Relaxed point defects in In6Li6Mg6Te17Se (P1)

Each is one defect in a periodic cell, named by the atoms that it adds and removes. Nearby atoms may have rearranged, and its site needn't be the most stable one. Unless it was free, the lattice is the bulk crystal's, which may come from another functional.

In in place of one Mg atom (In31Li30Mg29Se5Te85, charge +1), relaxed in r2SCAN:
180
Lattice="13.657 0.0123 7.4447 -6.8147 11.7781 14.8621 -6.8188 -11.8083 14.8736" pbc="T T T"
Te 0.096 -1.333 2.836
In 0.046 1.329 3.747
Te 2.377 -2.666 6.523
Te 4.627 1.315 6.542
Te -2.25 -2.54 6.576
Te -0.018 1.356 6.585
In 0.141 -1.36 7.433
Mg -2.207 -5.189 7.493
Mg 4.603 -1.367 7.476
Li 9.176 -1 7.493
Li -2.502 2.473 7.475
Mg 2.322 2.635 7.507
Te 2.378 -5.239 10.235
Te -2.292 2.578 10.24
Te -4.44 6.536 10.214
Te -2.225 -5.247 10.286
Te 4.613 -1.352 10.272
Te 0.116 -1.344 10.284
Te -4.453 -1.219 10.266
Te 9.201 -1.208 10.267
Te 2.345 2.623 10.289
Te 6.961 2.563 10.275
Te 11.367 2.569 10.272
In 0.125 -6.515 11.133
In 6.98 -2.577 11.148
Li -4.468 -6.569 11.194
Li 2.374 -2.694 11.235
Mg -2.251 -2.599 11.201
Mg 11.395 -2.589 11.215
In -0.016 1.345 11.151
Mg 4.617 1.27 11.156
Mg -2.262 5.161 11.245
Li 2.368 5.233 11.197
Li -4.435 1.285 11.52
Li 9.173 1.273 11.541
Te 4.596 -6.619 14.011
Te -4.457 -6.537 13.973
Te 0.095 -6.548 13.992
Te 2.377 -2.672 13.963
Te 6.983 -2.577 14.004
Te -2.244 -2.543 14.009
Se -4.549 1.341 14.022
Te 4.628 1.314 13.983
Te -0.027 1.356 14.006
Se 9.096 1.354 14.03
Te -2.224 5.165 14.004
Te 6.922 5.244 14.006
Te 2.365 5.264 13.96
Te -4.436 9.108 13.953
In -6.674 10.436 14.83
Mg -4.512 -9.171 14.909
In 0.229 -9.24 14.86
In 6.825 -5.28 14.863
Mg -2.189 -5.181 14.922
Li 2.408 -5.248 14.93
Mg 4.599 -1.368 14.911
In 0.144 -1.343 14.856
Li -4.466 -1.006 14.921
Li 9.18 -0.997 14.937
In -6.598 2.545 14.856
Li -2.497 2.536 14.91
In 7.041 2.541 14.882
Mg 2.306 2.643 14.926
Li -4.414 6.534 14.925
In 0.003 6.506 14.863
Mg 4.612 6.613 14.934
Te -4.47 -9.171 17.71
Te 0.132 -9.221 17.72
Te 4.527 -9.222 17.704
Te -6.729 -5.276 17.696
Te 6.903 -5.272 17.718
Te -2.218 -5.24 17.718
Te 2.386 -5.237 17.672
Te 4.611 -1.355 17.71
Te 0.119 -1.345 17.713
Te -4.452 -1.236 17.699
Te -6.697 2.561 17.711
Te -2.297 2.566 17.688
Te 2.345 2.618 17.715
Te 6.959 2.573 17.728
Te -4.444 6.544 17.662
Te 0.076 6.51 17.707
Te 4.61 6.55 17.722
Te -2.21 10.429 17.699
Mg -2.189 -10.531 18.584
Li -4.43 -6.582 18.642
In 0.133 -6.52 18.559
Mg -2.234 -2.595 18.642
In 6.984 -2.576 18.566
In -6.687 -2.547 18.591
In -0.013 1.345 18.58
Mg 4.62 1.276 18.589
Li 2.363 5.227 18.632
In -6.694 5.265 18.565
In 6.957 5.28 18.573
In 0.162 9.203 18.57
Mg 4.581 9.203 18.637
Mg 4.575 -6.624 18.663
Li 2.372 -2.691 18.674
Mg -2.253 5.163 18.669
Li -4.449 9.091 18.658
Li 2.388 -10.51 18.966
Li -4.438 1.286 18.957
Te -4.45 -6.552 21.398
Te 0.101 -6.555 21.424
Te 4.591 -6.637 21.447
Te 2.377 -2.679 21.41
Te -6.677 -2.584 21.44
Te -2.239 -2.553 21.448
Te 6.983 -2.578 21.436
Te -9.014 1.302 21.41
Te 4.637 1.316 21.418
Te -0.021 1.354 21.441
Te -6.723 5.237 21.421
Te -2.221 5.162 21.437
Te 2.372 5.26 21.398
Te 6.931 5.251 21.426
Te 0.164 9.201 21.426
Te 4.591 9.248 21.448
Se 2.286 -10.454 21.475
Te 6.81 -10.439 21.451
Te -9.049 -6.637 21.473
Se -4.546 1.337 21.459
In 6.824 -5.281 22.24
Li 4.345 -9.257 22.312
In 0.226 -9.25 22.28
In -6.768 -5.267 22.312
Li 2.418 -5.257 22.328
Mg 4.601 -1.356 22.333
In 0.144 -1.336 22.293
In -6.592 2.545 22.295
Li -2.492 2.533 22.345
In 0.007 6.502 22.291
Mg -2.186 -5.191 22.354
Mg -9.06 -1.356 22.36
Li -4.456 -1.005 22.368
Mg 2.315 2.641 22.359
Li -4.408 6.533 22.359
Mg 4.63 6.602 22.362
Te -6.75 -5.296 25.145
Te 2.369 -5.242 25.111
Te -9.034 -1.375 25.149
Te 0.126 -1.352 25.149
Te 4.607 -1.352 25.139
Te -4.443 -1.236 25.137
Te -11.302 2.597 25.146
Te -6.69 2.558 25.15
Te -2.29 2.56 25.125
Te 0.087 6.512 25.142
Te -2.193 -5.247 25.151
Te 2.346 2.614 25.15
Te 4.615 6.547 25.155
In 0.096 -6.578 26.045
In -6.662 -2.589 26.018
Mg -9.02 1.263 26.017
In -0.007 1.342 26.021
Mg 4.626 1.29 26.028
In 4.596 -6.616 26.122
Li -11.272 -2.722 26.098
Li 2.384 -2.654 26.136
Mg -2.235 -2.59 26.082
Mg -2.244 5.16 26.103
Li 2.369 5.226 26.069
Li -4.431 1.277 26.392
Te 2.389 -2.664 28.845
Te -9.007 1.292 28.847
Te 2.376 5.26 28.837
Te -6.657 -2.604 28.869
Te -2.232 -2.559 28.885
Se -4.536 1.333 28.896
Te -0.013 1.349 28.88
In 0.144 -1.341 29.738
Li 2.373 -5.218 29.807
Mg -9.037 -1.385 29.777
Li -4.459 -1.014 29.799
Li -2.485 2.531 29.782
Mg 2.321 2.64 29.796
Te 0.131 -1.358 32.592
Te -4.441 -1.235 32.572
In -0.001 1.334 33.448

Li in place of one Mg atom (In30Li31Mg29Se5Te85, charge -1), relaxed in r2SCAN:
180
Lattice="13.657 0.0123 7.4447 -6.8147 11.7781 14.8621 -6.8188 -11.8083 14.8736" pbc="T T T"
Te 0.102 -1.324 2.835
In 0.034 1.382 3.697
Te 2.373 -2.666 6.526
Te -2.244 -2.548 6.575
Te 4.633 1.318 6.556
Te -0.034 1.356 6.58
In 0.14 -1.331 7.421
Mg -2.208 -5.188 7.499
Mg 4.593 -1.353 7.476
Li 9.188 -0.989 7.499
Li -2.493 2.545 7.476
Mg 2.304 2.64 7.477
Te 2.372 -5.245 10.238
Te -4.447 6.549 10.231
Te -2.224 -5.249 10.286
Te 4.607 -1.352 10.279
Te 0.111 -1.347 10.283
Te -4.456 -1.222 10.268
Te 9.194 -1.207 10.281
Te -2.301 2.576 10.262
Te 2.338 2.625 10.281
Te 6.952 2.58 10.29
Te 11.362 2.574 10.276
In -0.016 1.343 11.145
Li -4.467 -6.58 11.231
In 0.12 -6.519 11.163
Li 2.367 -2.696 11.238
Mg -2.254 -2.602 11.207
In 6.978 -2.576 11.152
Mg 11.418 -2.565 11.207
Mg 4.619 1.284 11.15
Mg -2.251 5.174 11.237
Li 2.357 5.235 11.201
Li -4.442 1.284 11.525
Li 9.22 1.305 11.535
Te -4.449 -6.566 13.965
Te 0.095 -6.56 14.009
Te 4.597 -6.616 14.013
Te 2.38 -2.673 13.968
Te 6.977 -2.58 14.009
Te -2.241 -2.546 14.015
Se -4.546 1.347 14.031
Te 4.63 1.316 13.985
Te -0.02 1.354 14.008
Se 9.105 1.358 14.042
Te -2.228 5.168 14.006
Te 2.363 5.266 13.971
Te 6.922 5.253 13.997
Te -4.455 9.122 13.975
In 0.192 -9.292 14.836
In -6.763 -5.322 14.826
In -6.688 10.497 14.83
Li -4.518 -9.153 14.937
Li 2.4 -5.255 14.941
In 6.826 -5.28 14.882
Mg -2.241 -5.215 14.908
Mg 4.599 -1.363 14.918
In 0.14 -1.347 14.856
Li -4.473 -1.009 14.929
Li 9.185 -0.996 14.938
In -6.601 2.546 14.859
Li -2.49 2.54 14.914
Mg 2.31 2.644 14.926
In 7.051 2.559 14.868
In -0.003 6.518 14.861
Li -4.416 6.551 14.927
Mg 4.624 6.61 14.932
Te -4.48 -9.172 17.693
Te 0.124 -9.234 17.714
Te 4.54 -9.218 17.697
Te -6.742 -5.288 17.699
Te 6.902 -5.274 17.727
Te -2.221 -5.248 17.717
Te 2.383 -5.247 17.68
Te 4.618 -1.354 17.714
Te 0.119 -1.347 17.716
Te -4.451 -1.223 17.71
Te -6.699 2.566 17.715
Te -2.294 2.572 17.697
Te 2.345 2.62 17.721
Te 6.953 2.58 17.726
Te -4.443 6.544 17.669
Te 0.078 6.521 17.711
Te 4.604 6.551 17.725
Te -2.211 10.443 17.696
Mg -2.244 -10.493 18.58
Li -4.463 -6.606 18.628
In 0.123 -6.536 18.555
In -6.666 -2.61 18.571
Mg -2.246 -2.609 18.633
In 6.989 -2.582 18.599
In -0.012 1.34 18.586
Mg 4.623 1.275 18.592
Li 2.359 5.232 18.639
In -6.7 5.27 18.568
In 6.955 5.286 18.575
Li -4.458 9.11 18.649
In 0.151 9.224 18.567
Mg 4.585 9.208 18.649
Mg 4.571 -6.635 18.699
Li 2.376 -2.699 18.672
Mg -2.247 5.172 18.67
Li 2.389 -10.491 18.967
Li -4.439 1.283 18.961
Te -9.049 -6.631 21.434
Te 0.102 -6.552 21.423
Te -4.456 -6.534 21.41
Te 2.384 -2.672 21.403
Te -6.669 -2.594 21.432
Te 6.978 -2.572 21.446
Te -2.237 -2.55 21.447
Te -9.016 1.299 21.411
Te 4.634 1.315 21.422
Te -0.018 1.352 21.446
Te -6.725 5.234 21.423
Te -2.221 5.166 21.44
Te 2.369 5.261 21.409
Te 6.928 5.251 21.433
Te 0.159 9.209 21.432
Se 2.285 -10.444 21.477
Te 6.824 -10.408 21.477
Te 4.609 -6.606 21.463
Se -4.544 1.343 21.465
Te 4.592 9.237 21.45
Li 4.367 -9.268 22.349
In 0.232 -9.245 22.299
In -6.82 -5.293 22.296
Mg -9.046 -1.378 22.348
In 0.149 -1.347 22.296
In -6.598 2.541 22.306
Li -2.489 2.537 22.349
In 0.006 6.514 22.295
Li 2.415 -5.253 22.374
Mg -2.192 -5.199 22.362
Mg 4.61 -1.368 22.352
Li -4.466 -1.01 22.364
Mg 2.315 2.64 22.365
Li -4.412 6.539 22.362
Mg 4.63 6.614 22.368
Te -6.745 -5.287 25.148
Te 2.389 -5.245 25.117
Te -9.033 -1.368 25.139
Te 4.623 -1.354 25.149
Te -4.445 -1.234 25.139
Te -11.311 2.579 25.147
Te -2.287 2.564 25.129
Te 0.08 6.508 25.145
Te -2.214 -5.254 25.16
Te 0.124 -1.352 25.153
Te -6.696 2.559 25.154
Te 2.348 2.613 25.157
Te 4.608 6.551 25.163
In 0.135 -6.527 26.009
In -6.669 -2.593 26.017
In -0.008 1.335 26.029
Mg 4.629 1.274 26.03
Mg 4.596 -6.636 26.1
Li -11.275 -2.707 26.121
Li 2.384 -2.696 26.112
Mg -2.241 -2.604 26.078
Mg -9.029 1.263 26.071
Mg -2.25 5.162 26.109
Li 2.367 5.225 26.075
Li -4.433 1.276 26.397
Te 2.387 -2.673 28.841
Te 2.375 5.256 28.841
Te -6.667 -2.597 28.874
Te -2.228 -2.559 28.886
Te -9.036 1.317 28.861
Se -4.519 1.336 28.898
Te -0.012 1.346 28.883
Li 2.42 -5.251 29.808
Mg -9.053 -1.331 29.756
In 0.153 -1.348 29.752
Li -4.458 -1.012 29.799
Li -2.481 2.532 29.793
Mg 2.319 2.633 29.818
Te 0.125 -1.351 32.597
Te -4.437 -1.232 32.577
In -0.012 1.337 33.526

Mg in place of one In atom (In29Li30Mg31Se5Te85, charge -1), relaxed in r2SCAN:
180
Lattice="13.657 0.0123 7.4447 -6.8147 11.7781 14.8621 -6.8188 -11.8083 14.8736" pbc="T T T"
Te 0.109 -1.337 2.849
In -0.026 1.361 3.718
Te 2.369 -2.682 6.538
Te -2.249 -2.543 6.58
Te 4.657 1.338 6.567
Te -0.037 1.364 6.58
In 0.143 -1.332 7.415
Mg -2.21 -5.181 7.498
Mg 4.577 -1.3 7.456
Li 9.208 -0.932 7.473
Li -2.498 2.548 7.478
Mg 2.35 2.609 7.461
Te 2.374 -5.239 10.241
Te -4.445 6.546 10.232
Te -2.226 -5.245 10.293
Te 0.112 -1.343 10.278
Te 4.603 -1.341 10.273
Te -4.457 -1.223 10.276
Te 9.199 -1.193 10.277
Te -2.292 2.571 10.262
Te 2.354 2.615 10.273
Te 6.959 2.576 10.26
Te 11.347 2.58 10.261
In 6.976 -2.556 11.133
Mg 4.671 1.307 11.145
In 0.003 1.351 11.141
Li -4.471 -6.57 11.209
In 0.122 -6.516 11.152
Li 2.374 -2.683 11.236
Mg -2.247 -2.591 11.208
Mg 11.395 -2.566 11.213
Mg -2.246 5.17 11.232
Li 2.379 5.232 11.183
Li -4.439 1.289 11.525
Li 9.156 1.338 11.539
Te 4.597 -6.615 14.016
Te -4.463 -6.533 13.975
Te 0.092 -6.55 14.002
Te 2.38 -2.672 13.968
Te 6.975 -2.574 14.003
Te -2.241 -2.55 14.018
Se -4.546 1.343 14.031
Te 4.627 1.316 13.99
Te -0.021 1.354 14.008
Te -2.222 5.171 14.004
Te 2.368 5.267 13.963
Te 6.923 5.263 13.994
Te -4.44 9.119 13.961
Se 9.107 1.358 14.052
Mg -4.509 -9.16 14.937
In 0.225 -9.24 14.913
In 6.821 -5.267 14.877
Mg -2.202 -5.194 14.947
Li 2.404 -5.248 14.946
Mg 4.6 -1.355 14.917
In 0.145 -1.341 14.861
Li -4.471 -1.01 14.932
Li 9.179 -0.993 14.943
In -6.6 2.545 14.857
Li -2.489 2.539 14.912
Mg 2.315 2.643 14.925
In 7.048 2.571 14.852
Li -4.413 6.542 14.925
In 0.008 6.512 14.866
Mg 4.635 6.609 14.925
In -6.68 10.445 14.855
Te -4.478 -9.195 17.722
Te 0.128 -9.215 17.748
Te 4.539 -9.212 17.695
Te -6.749 -5.293 17.716
Te 6.898 -5.274 17.727
Te -2.213 -5.249 17.728
Te 2.374 -5.249 17.675
Te 4.615 -1.353 17.719
Te 0.118 -1.347 17.72
Te -4.452 -1.223 17.709
Te -6.699 2.565 17.716
Te -2.295 2.571 17.696
Te 2.343 2.622 17.722
Te 6.956 2.578 17.721
Te -4.443 6.544 17.665
Te 0.08 6.52 17.715
Te 4.608 6.553 17.723
Te -2.205 10.436 17.706
Li -4.456 -6.58 18.642
In -6.666 -2.601 18.579
Mg -2.248 -2.608 18.644
In 6.983 -2.582 18.593
In -0.011 1.342 18.587
Mg 4.626 1.281 18.59
Li 2.363 5.234 18.641
In -6.698 5.27 18.566
In 6.955 5.277 18.569
In 0.164 9.22 18.588
Mg 4.58 9.207 18.642
Mg -2.2 -10.524 18.658
Mg 4.557 -6.621 18.697
In 0.131 -6.509 18.655
Li 2.375 -2.705 18.676
Mg -2.245 5.17 18.672
Li -4.447 9.098 18.669
Li 2.42 -10.519 19.02
Li -4.437 1.283 18.962
Te -9.051 -6.631 21.437
Te -4.445 -6.543 21.412
Te 2.388 -2.671 21.407
Te -6.667 -2.599 21.437
Te 6.983 -2.583 21.45
Te -9.016 1.298 21.415
Te 4.636 1.315 21.423
Te -0.014 1.351 21.447
Te -6.728 5.236 21.425
Te -2.221 5.162 21.44
Te 6.93 5.249 21.431
Te 2.364 5.267 21.41
Te 0.16 9.22 21.444
Te 4.602 9.232 21.45
Se 2.29 -10.462 21.459
Te 6.819 -10.433 21.463
Te 0.085 -6.592 21.453
Te 4.587 -6.633 21.465
Te -2.252 -2.535 21.454
Se -4.543 1.344 21.467
Mg 0.295 -9.293 22.276
Li 4.286 -9.313 22.328
In -6.807 -5.311 22.29
In 6.816 -5.291 22.308
Mg -2.149 -5.204 22.344
Mg -9.043 -1.383 22.346
In 0.144 -1.352 22.29
In -6.597 2.543 22.3
In -0.002 6.526 22.294
Li 2.354 -5.269 22.36
Mg 4.603 -1.365 22.355
Li -4.469 -1.007 22.372
Li -2.486 2.536 22.352
Mg 2.315 2.645 22.365
Li -4.411 6.532 22.365
Mg 4.632 6.603 22.368
Te -6.739 -5.29 25.147
Te 2.374 -5.245 25.115
Te -9.028 -1.371 25.143
Te -4.44 -1.225 25.149
Te -2.29 2.57 25.134
Te 0.082 6.518 25.145
Te -2.199 -5.248 25.15
Te 4.621 -1.356 25.154
Te 0.125 -1.347 25.151
Te -11.299 2.596 25.15
Te -6.692 2.56 25.153
Te 2.35 2.618 25.159
Te 4.61 6.552 25.164
In 0.133 -6.583 25.99
In -6.658 -2.6 26.015
Mg -9.022 1.26 26.029
In -0.008 1.338 26.024
Mg 4.628 1.274 26.028
Mg 4.563 -6.629 26.104
Li -11.267 -2.714 26.105
Li 2.378 -2.705 26.109
Mg -2.235 -2.616 26.071
Mg -2.241 5.17 26.11
Li 2.363 5.231 26.076
Li -4.432 1.282 26.401
Te 2.391 -2.674 28.841
Te 2.372 5.26 28.846
Te -6.663 -2.598 28.872
Te -2.231 -2.551 28.883
Te -9.002 1.297 28.852
Se -4.544 1.342 28.902
Te -0.011 1.348 28.884
In 0.154 -1.35 29.738
Li 2.415 -5.256 29.806
Mg -9.041 -1.376 29.79
Li -4.459 -1.009 29.8
Li -2.487 2.531 29.786
Mg 2.321 2.638 29.806
Te 0.132 -1.354 32.595
Te -4.437 -1.238 32.565
In -0.006 1.338 33.469
